Relaxed structures: P4/nmm BiOF(001) on P42/nmc HfO2(001)

1 cell of BiOF(001) on 1 of HfO2(001), with [010] along [100]; the film is strained by −4.4% and −4.4% in the plane and +4.8% along its normal. The learned potential PET-MAD placed the film on the substrate, for up to three pairs of terminations. DFT then relaxed up to 6 Å on each side of the interface, with the rest of the substrate held and the rest of the film rigid, and the same atoms of each slab alone.

The interface (6 Bi, 6 F, 7 Hf and 20 O atoms), relaxed in r2SCAN+rVV10:
39
Lattice="3.5642 0 0 0 3.5642 0 0 0 50.4" pbc="T T F"
O 1.755 0.008 7.015
Hf 1.76 1.789 7.959
O 3.543 1.791 8.893
O 1.761 0.007 9.624
Hf 3.541 0.001 10.598
O 3.56 1.783 11.596
O 1.784 0 12.194
Hf 1.782 1.782 13.207
O 0 1.782 14.246
O 1.782 0 14.745
Hf 0 0 15.784
O 0 1.782 16.822
O 1.782 0 17.322
Hf 1.782 1.782 18.36
O 0.002 1.734 19.376
O 1.791 3.509 19.954
Hf 0.001 3.518 20.962
O 0.088 1.733 21.942
O 1.905 3.544 22.626
Hf 1.933 1.758 23.582
O 0.146 2.186 24.439
F 1.932 0.801 25.728
Bi 0.161 2.768 26.888
O 0.162 0.988 28.246
O 1.943 2.763 28.244
Bi 1.944 0.986 29.599
F 0.163 2.763 30.461
F 1.954 0.979 32.475
Bi 0.17 2.761 33.347
O 0.17 0.98 34.706
O 1.952 2.763 34.707
Bi 1.954 0.98 36.067
F 0.171 2.76 36.936
F 1.945 0.971 38.948
Bi 0.158 2.757 39.833
O 0.159 0.974 41.183
O 1.942 2.757 41.182
Bi 1.936 0.973 42.539
F 0.167 2.758 43.363

The strained slab of P4/nmm BiOF(001) alone (6 Bi, 6 F and 6 O atoms), relaxed in r2SCAN+rVV10:
18
Lattice="3.5642 0 0 0 3.5642 0 0 0 30.72" pbc="T T F"
F 1.972 0.953 6.735
Bi 0.188 2.736 7.542
O 0.188 0.954 8.89
O 1.97 2.736 8.891
Bi 1.97 0.954 10.241
F 0.189 2.737 11.105
F 1.982 0.956 13.13
Bi 0.197 2.739 14.002
O 0.198 0.957 15.361
O 1.98 2.74 15.362
Bi 1.981 0.957 16.721
F 0.198 2.738 17.59
F 1.972 0.948 19.603
Bi 0.185 2.735 20.487
O 0.186 0.952 21.837
O 1.969 2.735 21.837
Bi 1.964 0.951 23.193
F 0.194 2.735 24.018
